Relaxed structures from a DFT study of interstitial F at the Σ9 (221)[1-10] symmetric tilt grain boundary in CsCl-type RuAl

They can include metastable forms and reference structures, such as a clean host or a free molecule. Learned potentials proposed many of the starting structures, and made any amorphous part.

A bicrystal and its third vector (Al72FRu72), relaxed in r2SCAN:
145
Lattice="6.328 6.328 0.0013 -6.328 6.328 0.0009 0.0008 0.0041 24.5151" pbc="T T T"
Al 0 2.814 -0.001
Ru -2.11 4.21 -0.002
Al 4.221 5.722 0
Al -2.11 9.142 0.001
Al 2.109 9.143 0.019
Ru 0.001 10.538 0
Ru -4.219 7.874 1.263
Ru -0.001 7.874 1.267
Ru 4.219 7.874 1.267
Al -2.111 6.268 1.669
Al 2.109 6.267 1.663
Al 0.001 12.596 1.67
Ru -4.219 4.905 2.186
Ru -0.002 4.905 2.186
Ru 4.22 4.905 2.187
Al -2.111 3.621 2.65
Al 2.109 3.623 2.644
Al 0.001 9.949 2.651
Ru -0.001 2.115 2.936
Ru -2.11 8.443 2.938
Ru 2.109 8.44 2.937
Al -4.219 7.007 3.68
Al -0.003 7.008 3.684
Al 4.22 7.008 3.684
Ru -2.111 5.633 4.165
Ru 2.109 5.639 4.156
Ru 0 11.961 4.167
Al 0 4.196 4.642
Al -2.111 10.524 4.644
Al 2.109 10.513 4.642
Ru -2.108 2.815 5.092
Ru 2.109 2.815 5.082
Ru -0.003 9.143 5.094
Al 2.109 7.776 5.547
Al 0.003 1.445 5.556
Al -2.114 7.773 5.558
Ru -4.219 6.314 6.107
Ru -0.006 6.334 6.113
Ru 4.223 6.334 6.112
Al 2.108 4.889 6.631
Al -2.111 4.88 6.663
Al 0 11.209 6.665
Ru -0.007 3.511 7.114
Ru -2.104 9.84 7.116
Ru 2.108 9.844 7.133
Al 2.109 2.109 7.544
Al -2.107 2.144 7.587
Al -0.004 8.472 7.588
Ru 2.109 7.045 8.036
Ru -0.01 0.687 8.057
Ru -2.101 7.015 8.059
Al -4.219 5.647 8.544
Al 0.018 5.654 8.543
Al 4.199 5.654 8.543
Ru 2.109 4.187 9.11
Ru -2.094 4.228 9.306
Ru -0.017 10.556 9.308
Al 0.027 2.71 9.565
Al -2.138 9.037 9.566
Al 2.109 9.053 9.588
Ru -4.219 7.752 10.027
Ru -0.003 7.757 10.059
Ru 4.222 7.756 10.059
Al 2.11 6.405 10.471
Al 0.018 0.089 10.568
Al -2.125 6.416 10.569
Ru -4.219 4.801 10.978
Ru -0.127 4.774 10.96
Ru 4.35 4.773 10.96
F 2.11 4.825 11.752
Al -2.157 3.497 12.214
Al -4.217 6.97 12.244
Al 0.05 9.825 12.225
Ru 0.002 2.16 12.259
Al -0.035 6.942 12.265
Al 4.256 6.941 12.266
Ru 2.11 8.385 12.256
Ru -2.109 8.488 12.261
Al 2.111 3.395 12.924
Ru -4.216 4.797 13.511
Ru -0.142 4.784 13.568
Ru 4.363 4.784 13.568
Al 0.024 0.089 13.942
Al -2.13 6.418 13.944
Al 2.111 6.385 14.031
Ru -4.217 7.711 14.481
Ru -0.005 7.763 14.466
Ru 4.228 7.764 14.467
Al 2.111 9.055 14.913
Al 0.039 2.711 14.956
Al -2.143 9.041 14.958
Ru -2.087 4.224 15.225
Ru -0.017 10.552 15.227
Ru 2.111 4.243 15.337
Al -4.216 5.617 15.964
Al 0.019 5.675 15.983
Al 4.205 5.675 15.983
Ru 0.008 0.69 16.456
Ru -2.112 7.019 16.458
Ru 2.112 7.058 16.478
Al -2.096 2.147 16.932
Al 2.112 2.138 16.944
Al -0.008 8.475 16.933
Ru 0.004 3.523 17.394
Ru 2.112 9.844 17.381
Ru -2.109 9.851 17.396
Al -2.105 4.886 17.853
Al 2.112 4.908 17.887
Al 0.001 11.214 17.854
Ru -4.216 6.331 18.398
Ru -0.003 6.344 18.412
Ru 4.226 6.344 18.411
Al 0.005 1.456 18.954
Al -2.11 7.784 18.956
Al 2.112 7.786 18.971
Ru -2.107 2.827 19.422
Ru 2.111 2.825 19.425
Ru 0.002 9.155 19.423
Al 0.004 4.203 19.87
Al -2.109 10.531 19.872
Al 2.111 10.53 19.865
Ru -2.107 5.644 20.348
Ru 0.002 11.972 20.349
Ru 2.111 5.65 20.36
Al -4.217 7.016 20.827
Al 0 7.021 20.837
Al 4.223 7.021 20.836
Ru 0.005 2.124 21.576
Ru -2.11 8.452 21.578
Ru 2.111 8.454 21.582
Al -2.106 3.631 21.863
Al 2.111 3.633 21.864
Al 0 9.959 21.864
Ru -4.217 4.915 22.321
Ru 0.001 4.915 22.325
Ru 4.221 4.915 22.327
Al -2.107 6.277 22.844
Al 0.001 12.605 22.845
Al 2.111 6.277 22.852
Ru -4.217 7.883 23.245
Ru 0.004 7.885 23.253
Ru 4.218 7.885 23.252
Ru 2.11 4.215 24.513
Al -4.218 5.725 24.511
Al -0.002 5.726 24.514
